Relaxed point defects in BaHgS2 (Pmc21)

Each is one defect in a periodic cell, named by the atoms that it adds and removes. Nearby atoms may have rearranged, and its site needn't be the most stable one. Unless it was free, the lattice is the bulk crystal's, which may come from another functional.

S in place of one Ba atom (Ba15Hg16S33, charge +1, atomic moments summing to 0.6 μB), loosely relaxed in r2SCAN:
64
Lattice="-8.5492 0 7.3983 8.5492 0 7.3983 0 14.6595 0" pbc="T T T"
S 0.062 0.312 0.308
Hg -0.018 5.159 0.595
Hg -0.773 1.915 1.813
Ba 2.063 13.196 2.01
Ba -2.17 13.111 2.064
S 0.041 6.713 2.342
S -0.016 10.711 2.329
S -2.381 3.28 2.827
S 2.548 2.525 3.146
S -0.054 14.466 3.914
S -4.31 14.423 4.032
S 4.084 14.437 4.145
Hg 4.211 9.512 4.321
Hg -4.307 9.555 4.334
Hg 0.011 9.531 4.359
S 2.773 1.265 4.643
Ba -2.133 5.886 4.582
Ba 2.144 5.623 4.651
Ba -6.4 1.519 5.646
Ba -2.061 1.488 5.654
Ba 6.357 1.546 5.726
Hg -4.273 12.607 5.698
Hg -0.138 12.792 5.668
S -4.288 3.941 6.036
S -4.296 7.925 6.036
S 0.001 7.866 6.017
S 4.225 7.882 6.002
S -0.081 3.957 6.113
S 4.374 3.985 6.156
Hg 4.198 12.25 6.2
S 6.497 11.558 6.425
S -6.422 11.538 6.545
S -2.143 11.508 6.483
S 1.929 11.504 6.468
S 4.425 0.12 7.717
S -4.332 0.234 7.728
S -0.172 0.163 7.759
Hg -4.269 5.186 8.008
Hg -0.105 5.22 8.074
Hg 4.386 5.238 8.117
Ba 2.114 8.841 8.233
Ba -2.16 8.861 8.234
Ba 6.378 8.86 8.219
Ba -6.427 8.826 8.267
Hg -3.458 1.948 9.099
Hg 0.338 2.037 9.163
Hg 4.003 1.955 9.215
Ba 2.095 13.265 9.342
Ba -2.168 13.135 9.4
S -4.333 6.748 9.746
S -0.027 6.879 9.749
S -4.32 10.774 9.747
S 4.221 10.764 9.717
S 4.294 6.901 9.779
S -0.012 10.766 9.754
S -1.862 3.271 10.204
S 2.18 3.261 10.209
S -0.106 14.496 11.404
Hg -0.036 9.553 11.764
Ba 2.139 5.906 11.932
Ba -2.164 5.887 11.958
Hg 0.168 12.704 13.019
S 0.007 3.948 13.396
S -0.018 7.902 13.443

S in place of one Ba atom (Ba15Hg16S33, charge +3, atomic moments summing to 0.6 μB), loosely relaxed in r2SCAN:
64
Lattice="-8.5492 0 7.3983 8.5492 0 7.3983 0 14.6595 0" pbc="T T T"
S -0.053 0.17 0.299
Hg -0.007 5.176 0.606
Hg -0.833 1.919 1.687
Ba 2.232 13.206 1.979
Ba -2.034 13.016 2.059
S 0.064 6.747 2.333
S 0.09 10.781 2.338
S -2.524 3.155 2.775
S 1.708 2.503 2.958
S 4.35 14.471 3.937
S -4.069 14.552 3.923
S 0.235 14.434 4.181
Hg 0.085 9.463 4.271
Hg 4.275 9.503 4.326
Hg -4.184 9.492 4.369
Ba -2.119 5.874 4.542
S 1.424 1.385 4.56
Ba 2.168 5.629 4.588
Hg -4.38 12.722 5.531
Ba 6.308 1.512 5.638
Hg 4.393 12.726 5.591
Ba -6.414 1.524 5.681
Ba -2.007 1.572 5.713
S -4.24 3.898 6.028
S 0.054 7.87 5.977
S 4.284 7.859 5.992
S 4.368 3.937 6.084
S -0.069 3.984 6.107
S -4.226 7.873 6.06
Hg 0.171 12.06 6.242
S -6.362 11.586 6.431
S -2.162 11.672 6.483
S 2.437 11.526 6.642
S 6.403 11.589 6.554
S -4.207 0.207 7.648
S 2.927 0.58 7.557
S 0.852 0.47 7.746
Hg -4.214 5.16 7.992
Hg 4.354 5.239 8.016
Hg -0.047 5.258 8.056
Ba -6.36 8.848 8.246
Ba -2.104 8.838 8.217
Ba 2.185 8.771 8.23
Ba 6.443 8.826 8.215
Hg -3.583 1.848 9.21
Hg 3.916 2.138 9.245
Hg 0.096 2.139 9.448
Ba -2.092 13.055 9.49
S -4.275 6.725 9.728
S 4.316 6.844 9.735
S -4.238 10.748 9.735
S 0.033 10.718 9.708
Ba 2.192 13.018 9.712
S 0.001 6.87 9.759
S 4.359 10.71 9.769
S -2.001 3.233 10.255
S 2.049 3.294 10.4
S -0.017 14.463 11.414
Hg 0.027 9.511 11.721
Ba -2.11 5.911 11.989
Ba 2.159 5.907 11.971
Hg -0.026 12.601 13.084
S 0.04 7.922 13.445
S -0.003 3.897 13.457

S in place of one Ba atom (Ba15Hg16S33, charge -1, atomic moments summing to 0.6 μB), loosely relaxed in r2SCAN:
64
Lattice="-8.5492 0 7.3983 8.5492 0 7.3983 0 14.6595 0" pbc="T T T"
S 0.109 0.23 0.342
Hg -0.021 5.197 0.489
Hg -0.678 1.904 1.822
S -0.054 6.877 2.111
Ba -2.098 13.155 2.102
Ba 2.168 13.212 2.122
S 2.007 3.217 2.177
S 0.058 10.76 2.357
S -2.329 3.152 2.94
S 1.623 4.127 3.882
S -4.262 14.427 4.055
S 4.263 14.536 4.075
S 0.058 14.569 4.06
Hg -4.241 9.53 4.288
Hg 0.032 9.497 4.339
Hg 4.323 9.511 4.325
Ba -1.803 5.815 4.498
Ba 6.468 1.442 5.718
Ba -6.373 1.528 5.69
Hg -0.008 12.692 5.704
Hg 4.247 12.667 5.74
Ba -2.158 1.415 5.793
Hg -4.343 12.618 5.762
Ba 2.186 1.596 5.888
S -4.211 3.94 5.952
S -4.219 7.907 5.981
S 4.368 7.939 6.042
S -0.016 7.93 6.062
S 4.478 3.821 6.236
S -0.143 3.778 6.314
S 2.121 11.567 6.449
S -2.137 11.619 6.487
S 6.404 11.626 6.51
S -6.429 11.53 6.567
S -4.328 0.225 7.761
S 0.027 0.203 7.783
S 4.375 0.21 7.791
Hg -4.151 5.213 7.923
Hg 0.008 5.215 8.132
Hg 4.398 5.209 8.089
Ba 2.183 8.813 8.128
Ba -2.115 8.898 8.192
Ba 6.453 8.902 8.169
Ba -6.37 8.79 8.274
Hg -4.144 2.039 9.413
Hg -0.079 2.047 9.417
Hg 4.064 2.034 9.403
Ba 2.171 13.188 9.428
Ba -2.132 13.216 9.46
S -4.173 6.834 9.599
S -4.255 10.776 9.741
S 0.04 10.787 9.679
S 4.293 10.769 9.693
S 0.034 6.891 9.766
S 4.358 6.863 9.753
S 2.044 3.197 10.19
S -2.155 3.159 10.283
S 0.055 14.428 11.45
Hg 0.063 9.542 11.668
Ba -2.3 5.842 11.935
Ba 2.201 5.866 11.906
Hg 0.02 12.596 13.118
S 0.016 3.932 13.302
S 0.051 7.925 13.365

S in place of one Ba atom (Ba15Hg16S33, charge -3, atomic moments summing to 0.7 μB), relaxed in r2SCAN:
64
Lattice="-8.5492 0 7.3983 8.5492 0 7.3983 0 14.6595 0" pbc="T T T"
S -0.015 0.2 0.412
Hg -0.065 5.117 0.556
Ba -2.177 13.135 2.092
Hg -0.119 1.929 2.207
S -0.041 6.789 2.29
Ba 2.138 13.372 2.288
S 0.039 10.729 2.368
S -2.152 3.208 2.781
S 2.126 1.979 3.51
Ba 2.141 5.061 4.098
S -0.218 14.232 4.141
S 4.504 14.233 4.137
S -4.302 14.45 4.15
Hg -0.011 9.518 4.377
Hg 4.288 9.52 4.382
Hg -4.315 9.58 4.412
Ba -2.088 5.879 4.544
Ba -2.031 1.451 5.799
Ba 6.312 1.451 5.799
S -4.127 3.965 5.85
Ba -6.41 1.575 5.893
Hg 0.019 12.583 5.901
Hg 4.23 12.592 5.896
Hg -4.291 12.666 5.862
S -4.302 7.878 6.043
S -0.016 7.868 6.045
S 4.296 7.866 6.047
S -0.067 3.957 6.078
S 4.348 3.961 6.078
S -2.19 11.424 6.544
S 6.445 11.424 6.541
S -6.416 11.471 6.557
S 2.132 11.454 6.628
S -4.254 0.201 7.813
S -0.072 0.17 7.843
S 4.352 0.171 7.846
Hg -4.202 5.124 7.951
Hg -0.039 5.215 8.03
Hg 4.324 5.219 8.031
Ba 2.136 8.789 8.212
Ba -6.415 8.825 8.303
Ba -2.144 8.825 8.26
Ba 6.432 8.829 8.263
S -6.403 3.692 8.624
Hg 0.035 2.01 9.46
Hg 4.221 2.018 9.454
Ba -2.086 13.13 9.488
Ba 2.137 13.302 9.458
Hg -4.17 1.931 9.609
S -4.224 6.794 9.688
S 0.025 6.827 9.75
S 4.261 6.831 9.752
S -4.308 10.726 9.766
S 0.053 10.726 9.761
S 4.231 10.727 9.759
S -2.135 3.204 10.19
S 2.13 3.144 10.262
S 0.036 14.446 11.552
Hg 0.049 9.573 11.807
Ba -2.167 5.881 11.942
Ba 2.14 5.788 11.953
S -0.142 3.961 13.25
Hg -0.006 12.657 13.259
S 0.031 7.877 13.443

S in place of one Ba atom (Ba15Hg16S33, charge -5, atomic moments summing to 0.6 μB), relaxed in r2SCAN:
64
Lattice="-8.5492 0 7.3983 8.5492 0 7.3983 0 14.6595 0" pbc="T T T"
S -0.009 0.227 0.43
Hg -0.126 5.086 0.528
Ba -2.202 13.12 1.987
Hg 0.148 1.993 2.31
S -0.029 6.783 2.287
S 0.058 10.721 2.365
Ba 2.139 13.425 2.397
S -2.008 3.274 2.637
S 2.128 1.727 3.822
Ba 2.145 4.836 3.951
S -0.377 14.121 4.115
S 4.65 14.132 4.114
S -4.314 14.502 4.111
Hg -0.008 9.552 4.408
Hg 4.295 9.559 4.42
Ba -2.06 5.897 4.532
Hg -4.315 9.664 4.498
Ba -2.015 1.458 5.772
Ba 6.293 1.463 5.774
S -4.04 3.951 5.77
Ba -6.412 1.622 5.88
Hg -4.311 12.755 5.88
Hg -0.006 12.596 5.978
Hg 4.261 12.624 5.991
S -0.057 3.978 6.064
S 4.338 3.982 6.061
S -4.294 7.862 6.05
S -0.034 7.905 6.086
S 4.316 7.901 6.089
S -6.413 11.399 6.455
S -2.256 11.374 6.532
S 6.518 11.36 6.504
S 2.131 11.436 6.634
S -4.265 0.229 7.826
S -0.049 0.172 7.804
S 4.32 0.169 7.802
Hg -4.147 5.094 7.912
Hg -0.036 5.169 8.072
Hg 4.326 5.164 8.077
Ba -6.407 8.785 8.298
Ba -2.162 8.809 8.293
Ba 2.142 8.785 8.252
Ba 6.44 8.806 8.292
S -6.402 3.799 8.412
Ba -2.07 13.118 9.398
Ba 2.139 13.322 9.441
Hg -0.059 2.046 9.477
Hg 4.313 2.06 9.47
Hg -4.427 1.98 9.716
S -4.231 6.776 9.677
S 0.034 6.823 9.771
S 4.251 6.821 9.776
S -4.329 10.721 9.773
S 0.048 10.725 9.777
S 4.23 10.73 9.775
S -2.27 3.247 10.08
S 2.119 3.155 10.208
S 0.047 14.495 11.515
Ba -2.202 5.896 11.932
Hg 0.038 9.662 11.904
Ba 2.14 5.741 12.007
S -0.225 3.949 13.172
Hg 0.022 12.747 13.284
S 0.027 7.851 13.454

S in place of one Hg atom (Ba16Hg15S33, charge +4), loosely relaxed in r2SCAN:
64
Lattice="-8.5492 0 7.3983 8.5492 0 7.3983 0 14.6595 0" pbc="T T T"
Hg -0.002 5.181 0.538
S -0.002 0.537 0.692
S 0 6.78 2.246
Ba -2.21 13.077 2.161
Ba 2.206 13.075 2.161
S -0.002 10.77 2.281
S -0.007 1.654 2.406
S -1.678 2.712 2.546
S 1.656 2.724 2.539
S 0 0.203 3.883
S -4.233 14.587 4.033
S 4.229 14.59 4.029
Hg -0.006 9.465 4.218
Hg -4.241 9.513 4.316
Hg 4.234 9.51 4.319
Ba -2.096 5.845 4.462
Ba 2.094 5.844 4.465
Hg -4.568 12.776 5.601
Hg 4.584 12.779 5.592
Ba -6.407 1.619 5.752
Ba 6.405 1.621 5.752
Ba -2.182 1.482 5.862
Ba 2.18 1.484 5.868
S -4.227 3.941 5.903
S 4.222 3.942 5.9
S -0.004 7.875 5.938
S -0.003 3.897 5.997
S 4.238 7.85 5.971
S -4.243 7.855 5.971
Hg 0.005 11.972 6.249
S -2.32 11.614 6.427
S 2.33 11.618 6.424
S -6.418 11.572 6.6
S 6.428 11.573 6.596
S -0.003 0.142 7.75
S -4.406 0.22 7.786
S 4.407 0.215 7.781
Hg -4.221 5.181 7.89
Hg 4.221 5.18 7.888
Hg 0 5.18 7.972
Ba -6.404 8.821 8.185
Ba -2.153 8.846 8.161
Ba 2.147 8.848 8.158
Ba 6.398 8.821 8.184
Hg -3.6 1.867 9.246
Hg 3.611 1.867 9.246
Hg 0.011 1.957 9.404
Ba -2.132 13.145 9.51
Ba 2.135 13.152 9.51
S -4.313 6.731 9.635
S 4.313 6.729 9.634
S 0.001 6.839 9.635
S -4.248 10.726 9.721
S 4.247 10.726 9.717
S 0.001 10.767 9.661
S -2.011 3.263 10.238
S 2.023 3.267 10.242
S -0.002 14.488 11.613
Hg -0.002 9.534 11.655
Ba -2.138 5.952 11.878
Ba 2.139 5.956 11.878
Hg 0.008 12.574 13.161
S 0 3.995 13.33
S -0.004 7.936 13.365

S in place of one Hg atom (Ba16Hg15S33, charge +2), loosely relaxed in r2SCAN:
64
Lattice="-8.5492 0 7.3983 8.5492 0 7.3983 0 14.6595 0" pbc="T T T"
Hg 0.008 5.218 0.482
S -0.02 0.691 0.78
S -1.751 3.2 2.06
S 1.685 3.177 2.096
S -0.004 6.878 2.184
Ba -2.144 13.147 2.228
Ba 2.14 13.161 2.223
S -0.036 2.102 2.317
S -0.002 10.738 2.306
S -4.305 14.51 4.114
S 4.299 14.516 4.106
S -0.001 14.326 4.218
Hg -4.234 9.489 4.306
Hg -0.009 9.47 4.276
Hg 4.222 9.489 4.306
Ba -2.095 5.769 4.362
Ba 2.079 5.77 4.364
Hg -4.256 12.622 5.735
Hg 4.283 12.623 5.716
Ba -2.112 1.341 5.829
Ba 2.11 1.339 5.831
Ba 6.405 1.601 5.837
Hg 0.018 12.466 5.827
Ba -6.409 1.597 5.856
S -0.006 3.821 5.908
S -4.173 3.884 5.894
S 4.161 3.883 5.881
S -0.01 7.798 5.93
S -4.223 7.828 5.959
S 4.212 7.823 5.953
S -2.177 11.515 6.545
S 2.203 11.507 6.538
S -6.393 11.646 6.613
S 6.411 11.635 6.596
S -4.375 0.187 7.827
S 4.377 0.161 7.814
S -0.004 0.2 7.913
Hg -4.181 5.121 7.883
Hg -0.01 5.085 7.901
Hg 4.178 5.117 7.875
Ba 6.385 8.87 8.148
Ba -2.14 8.807 8.162
Ba 2.129 8.806 8.158
Ba -6.398 8.874 8.152
Hg 3.681 1.832 9.305
Hg -3.624 1.85 9.294
Hg 0.053 1.995 9.578
S -4.305 6.705 9.602
S -0.002 6.721 9.595
S 4.292 6.705 9.596
S 0 10.744 9.646
Ba -2.122 13.123 9.578
Ba 2.122 13.121 9.571
S -4.267 10.731 9.726
S 4.259 10.727 9.725
S -2.047 3.257 10.299
S 2.114 3.255 10.313
S 0.002 14.509 11.649
Hg -0.003 9.562 11.656
Ba -2.166 5.937 11.885
Ba 2.161 5.945 11.89
S 0.002 4.031 13.232
Hg 0.011 12.611 13.243
S -0.005 7.949 13.339

S in place of one Hg atom (Ba16Hg15S33, charge +3, atomic moments summing to 0.7 μB), relaxed in r2SCAN:
64
Lattice="-8.5492 0 7.3983 8.5492 0 7.3983 0 14.6595 0" pbc="T T T"
Hg -0.001 5.167 0.551
S 0.004 0.614 0.723
S 0.001 6.817 2.228
Ba -2.179 13.127 2.191
Ba 2.181 13.125 2.189
S -0.001 10.747 2.294
S 0.003 1.837 2.388
S -1.697 2.92 2.413
S 1.702 2.921 2.414
S -4.295 14.544 4.054
S 4.296 14.545 4.054
S 0.002 14.363 4.177
Hg -4.254 9.507 4.282
Hg -0.002 9.472 4.254
Hg 4.251 9.504 4.284
Ba -2.09 5.808 4.425
Ba 2.092 5.808 4.424
Hg -4.395 12.686 5.664
Hg 4.393 12.686 5.664
Ba -2.138 1.402 5.8
Ba 2.139 1.402 5.801
Ba -6.4 1.594 5.793
Ba 6.402 1.593 5.795
S -4.206 3.92 5.903
S 4.205 3.919 5.903
S -0.002 7.835 5.934
S -4.237 7.86 5.949
S 4.233 7.857 5.95
Hg 0 12.402 5.916
S 0 3.871 5.976
S -2.236 11.588 6.429
S 2.237 11.592 6.432
S -6.417 11.61 6.594
S 6.416 11.612 6.596
S -4.371 0.193 7.786
S 0.001 0.193 7.841
S 4.373 0.197 7.789
Hg -4.206 5.17 7.883
Hg 4.208 5.169 7.883
Hg 0.003 5.149 7.954
Ba -2.133 8.839 8.142
Ba 2.128 8.84 8.141
Ba -6.407 8.849 8.162
Ba 6.402 8.849 8.162
Hg -3.604 1.848 9.252
Hg 3.597 1.854 9.25
Hg -0.006 1.977 9.518
Ba -2.121 13.142 9.536
Ba 2.122 13.143 9.538
S -4.298 6.738 9.618
S 4.301 6.737 9.618
S 0.002 6.806 9.626
S -4.25 10.732 9.693
S 4.251 10.733 9.69
S 0.001 10.752 9.667
S -2.055 3.263 10.288
S 2.045 3.265 10.287
S 0 14.5 11.62
Hg -0.001 9.535 11.666
Ba -2.139 5.937 11.893
Ba 2.142 5.938 11.894
Hg 0 12.598 13.201
S -0.001 3.988 13.328
S -0.002 7.927 13.363

S in place of one Hg atom (Ba16Hg15S33, charge +1, atomic moments summing to 0.7 μB), loosely relaxed in r2SCAN:
64
Lattice="-8.5492 0 7.3983 8.5492 0 7.3983 0 14.6595 0" pbc="T T T"
Hg -0.094 5.098 0.569
S 0.15 0.638 0.66
S 2.03 3.216 1.794
Ba -2.174 13.206 2.133
S 0.573 1.909 2.224
S -0.035 6.801 2.214
Ba 2.133 13.149 2.188
S -0.037 10.725 2.296
S -2.103 3.164 2.71
S -4.336 14.428 4.086
S 4.243 14.54 4.076
S -0.028 14.294 4.187
Hg -4.283 9.51 4.303
Hg -0.024 9.481 4.281
Hg 4.196 9.52 4.329
Ba -2.162 5.802 4.39
Ba 2.081 5.784 4.408
Ba -2.153 1.439 5.652
Ba -6.391 1.599 5.716
Hg -4.236 12.594 5.733
Hg -0.018 12.469 5.836
Hg 4.297 12.707 5.768
Ba 2.072 1.353 5.905
Ba 6.347 1.544 5.851
S -4.224 3.942 5.923
S 0.007 3.875 5.941
S 4.165 3.901 5.933
S -0.009 7.825 5.947
S -4.298 7.849 5.96
S 4.195 7.843 5.967
S 2.2 11.523 6.515
S -2.182 11.459 6.566
S -6.39 11.578 6.59
S 6.422 11.625 6.563
S -4.379 0.186 7.757
S -0.134 0.191 7.845
S 4.237 0.205 7.832
Hg 0.029 5.11 7.947
Hg -4.233 5.184 7.9
Hg 4.187 5.115 7.955
Ba -6.442 8.844 8.167
Ba -2.17 8.795 8.179
Ba 2.108 8.847 8.177
Ba 6.359 8.864 8.16
Hg -3.622 1.864 9.219
Hg 0.119 1.992 9.493
Hg 4.36 2.094 9.458
Ba -2.168 13.123 9.546
Ba 2.092 13.194 9.515
S -4.323 6.747 9.644
S -0.032 6.76 9.629
S 4.234 6.789 9.612
S -4.302 10.718 9.721
S -0.028 10.741 9.692
S 4.249 10.752 9.719
S 2.17 3.189 10.15
S -2.028 3.217 10.287
S -0.056 14.493 11.618
Hg -0.027 9.525 11.685
Ba 2.112 5.848 11.852
Ba -2.195 5.894 11.911
Hg 0.055 12.592 13.192
S -0.084 3.962 13.299
S -0.033 7.892 13.358

Ba in place of one S atom (Ba17Hg16S31, charge +2), loosely relaxed in r2SCAN:
64
Lattice="-8.5492 0 7.3983 8.5492 0 7.3983 0 14.6595 0" pbc="T T T"
S 0.251 0.308 0.337
Hg -0.288 5.173 0.665
Ba -2.02 13.229 2.011
Ba 2.138 13.113 2.1
S -2.302 3.457 2.345
S -0.055 6.834 2.319
S -0.007 10.747 2.303
Hg 0.222 2.993 3.323
S -4.146 14.373 3.998
S 0.04 14.643 3.997
S 4.243 14.477 4.139
Hg -4.29 9.53 4.278
Hg -0.028 9.547 4.318
Hg 4.235 9.471 4.255
Ba -2.241 5.853 4.43
Ba 2.071 5.89 4.628
Hg -0.153 12.789 5.591
Ba -2.204 1.454 5.85
Hg -4.262 12.629 5.806
S 4.232 3.875 5.945
Ba 2.11 1.403 5.974
Ba 6.458 1.452 6.025
S -4.364 3.907 6.02
S -4.315 7.867 5.956
S -0.054 7.876 5.974
S 4.251 7.878 5.97
S -0.065 3.935 6.059
Hg 4.32 12.259 6.07
S -6.399 11.492 6.386
S -2.096 11.498 6.424
S 2.022 11.597 6.369
S 6.596 11.56 6.373
S -0.11 0.136 7.775
S 4.255 0.068 7.784
S -4.352 0.303 7.819
Hg -4.091 5.253 7.944
Hg 4.29 5.076 8.022
Hg -0.09 5.193 8.051
Ba -6.468 8.828 8.156
Ba -2.168 8.829 8.171
Ba 2.103 8.872 8.162
Ba 6.379 8.891 8.174
Ba -6.338 2.54 8.303
Hg 0.076 2.021 9.343
Hg 4.313 1.964 9.365
Ba -2.174 12.984 9.418
Ba 2.093 13.084 9.446
S 4.2 6.855 9.606
S -2.09 3.457 9.737
S -4.33 6.761 9.716
S -0.065 6.86 9.706
S -4.328 10.684 9.655
S -0.022 10.696 9.71
S 4.292 10.771 9.681
Hg -3.432 1.521 10.045
S 2.144 3.224 10.001
S -0.201 14.476 11.318
Ba 2.097 5.872 11.838
Hg -0.053 9.55 11.759
Ba -2.16 5.812 11.926
Ba 2.12 1.315 12.51
Hg 0.178 12.97 13.337
S -0.051 7.845 13.388
S 0.083 3.895 13.491

Ba in place of one S atom (Ba17Hg16S31, charge +4), relaxed in r2SCAN:
64
Lattice="-8.5492 0 7.3983 8.5492 0 7.3983 0 14.6595 0" pbc="T T T"
S 0.222 0.426 0.473
Hg 0.003 5.209 0.529
Hg -1.15 1.903 1.667
Ba 2.135 12.873 2.244
Ba -2.08 13.057 2.19
S 0.062 6.723 2.297
S -0.022 10.67 2.298
Ba 2.128 1.955 2.514
S -2.507 3.32 2.864
S 0.184 0.049 4.06
S 4.085 0.052 4.058
S -4.256 14.405 4.068
Hg -4.264 9.514 4.296
Hg -0.017 9.541 4.345
Hg 4.286 9.544 4.347
Ba -2.129 5.932 4.514
Ba 2.137 6.051 4.642
Ba -2.149 1.492 5.631
Ba 6.418 1.494 5.627
Hg 0.005 12.765 5.724
Hg 4.272 12.772 5.723
Hg -4.283 12.593 5.815
S 0.079 3.889 5.878
S 4.193 3.89 5.876
S -4.269 3.942 5.982
S -4.278 7.881 5.978
S -0.01 7.911 6.022
S 4.277 7.911 6.021
S 2.14 11.592 6.299
Ba 2.137 1.42 6.375
S -2.083 11.62 6.445
S 6.357 11.62 6.443
S -6.413 11.639 6.638
S -0.248 0.131 7.844
S 4.525 0.134 7.847
S -4.505 0.428 7.872
Hg 0.06 5.126 7.911
Hg 4.218 5.127 7.908
Hg -4.279 5.211 7.93
Ba -6.415 8.805 8.165
Ba -2.136 8.846 8.175
Ba 6.401 8.847 8.175
Ba 2.134 8.889 8.194
Hg -3.141 1.91 9.068
Hg 0.234 1.835 9.526
Hg 4.027 1.838 9.526
Ba 2.135 13.087 9.473
S -0.007 6.775 9.597
S 4.284 6.773 9.596
Ba -2.198 13.06 9.585
S -4.336 6.727 9.696
S -4.254 10.672 9.698
S -0.017 10.743 9.709
S 4.288 10.743 9.707
S 2.13 3.279 10.049
S -1.776 3.323 10.261
S -0.023 14.405 11.465
Hg -0.016 9.51 11.694
Ba 2.138 5.905 11.834
Ba -2.145 5.936 11.911
Ba 2.134 1.53 12.902
Hg 0.007 12.593 13.215
S -0.012 3.941 13.377
S -0.003 7.879 13.378

Ba in place of one S atom (Ba17Hg16S31, charge -2), relaxed in r2SCAN:
64
Lattice="-8.5492 0 7.3983 8.5492 0 7.3983 0 14.6595 0" pbc="T T T"
S 0.053 0.237 0.403
Ba 2.138 13.135 2.048
Ba -2.092 13.212 2.072
S 0.189 6.724 2.282
S -0.004 10.733 2.276
Hg 0.682 1.898 2.388
S -1.801 2.979 2.789
S -4.21 14.41 4.067
S 0.029 14.417 4.126
S 4.249 14.415 4.126
Hg 4.262 9.472 4.244
Hg -4.33 9.501 4.312
Hg 0.006 9.476 4.25
Ba -2.135 5.717 4.43
Ba 2.136 6.044 4.659
Ba -6.411 1.399 5.615
Ba -2.175 1.536 5.798
Ba 6.447 1.538 5.804
S 0.165 3.886 5.832
S 4.107 3.883 5.828
S -4.396 3.875 5.898
S -4.319 7.807 5.941
Hg -0.054 12.627 5.902
Hg 4.324 12.626 5.906
Hg -4.269 12.723 5.916
Ba 2.138 1.372 5.952
S -0.033 7.935 6.018
S 4.308 7.939 6.019
S -6.415 11.496 6.442
S -2.167 11.467 6.53
S 6.44 11.477 6.545
S 2.136 11.569 6.549
S -4.326 0.236 7.8
S -0.063 0.208 7.814
S 4.332 0.215 7.822
Hg -2.793 5.209 7.845
Hg 0.049 5.216 7.84
Hg 4.241 5.213 7.837
Hg 7.077 5.217 7.845
Ba -6.402 4.699 8.187
Ba -2.206 8.705 8.214
Ba 6.477 8.705 8.212
Ba -6.416 8.846 8.175
Ba 2.137 8.895 8.211
Hg -0.211 2.098 9.538
Hg 4.474 2.111 9.545
Ba -2.183 13.208 9.469
Ba 2.137 13.201 9.501
S 0.098 6.831 9.632
S 4.176 6.83 9.632
S -4.459 6.733 9.688
S -4.273 10.733 9.671
S -0.038 10.74 9.715
S 4.313 10.74 9.715
Hg -4.946 1.893 9.792
S 2.128 2.977 10.063
S -2.481 2.98 10.185
S -0.068 14.413 11.462
Ba 2.139 5.703 11.707
Hg 0.057 9.503 11.711
Ba -2.137 5.718 11.833
S 0.127 3.878 13.311
S 0.044 7.808 13.337
Hg -0.01 12.73 13.316

Ba in place of one S atom (Ba17Hg16S31, charge -4), relaxed in r2SCAN:
64
Lattice="-8.5492 0 7.3983 8.5492 0 7.3983 0 14.6595 0" pbc="T T T"
S 0.027 0.175 0.328
Ba -2.106 13.207 1.997
Ba 2.136 13.251 2.012
S 0.193 6.755 2.344
S 0.013 10.738 2.284
Hg 0.511 2.239 2.597
S -2.132 3.068 2.769
S -4.235 14.354 3.991
S -0.009 14.364 4.087
S 4.284 14.365 4.089
Hg 0.04 9.457 4.256
Hg 4.232 9.454 4.253
Hg -4.359 9.556 4.354
Ba -2.162 5.714 4.465
Ba 2.136 5.985 4.697
Ba -6.414 1.378 5.576
Ba -2.211 1.508 5.718
Ba 6.482 1.513 5.725
Ba 2.138 1.356 5.816
Hg -0.075 12.549 5.8
Hg 4.343 12.558 5.811
S 0.138 3.871 5.906
S 4.135 3.874 5.893
S -4.425 3.859 5.986
S -4.322 7.823 5.959
S -0.024 7.914 6.034
S 4.296 7.914 6.034
Hg -4.282 12.811 6.036
S -6.415 11.397 6.294
S -2.18 11.382 6.487
S 6.45 11.389 6.495
S 2.136 11.493 6.499
S -4.306 0.175 7.731
S -0.031 0.161 7.716
S 4.298 0.174 7.725
Hg -2.823 5.294 7.846
Hg 7.115 5.289 7.85
Hg 0.018 5.171 7.94
Hg 4.287 5.184 7.926
Ba -2.203 8.697 8.239
Ba 6.473 8.698 8.237
Ba -6.416 8.842 8.196
Ba 2.136 8.868 8.229
Ba -6.394 4.614 8.304
Hg -0.066 2.03 9.43
Hg 4.326 2.051 9.446
Ba -2.171 13.202 9.398
Ba 2.137 13.162 9.434
S 0.106 6.845 9.684
S 4.17 6.851 9.684
S -4.292 10.74 9.681
S -0.038 10.719 9.703
S 4.312 10.72 9.701
S -4.467 6.771 9.752
Hg -4.775 2.234 10
S 2.124 3.063 10.007
S -2.137 3.077 10.168
S -0.043 14.355 11.389
Ba 2.14 5.683 11.772
Hg 0.087 9.559 11.757
Ba -2.109 5.718 11.866
S 0.154 3.863 13.403
S 0.044 7.821 13.357
Hg -0.001 12.81 13.427
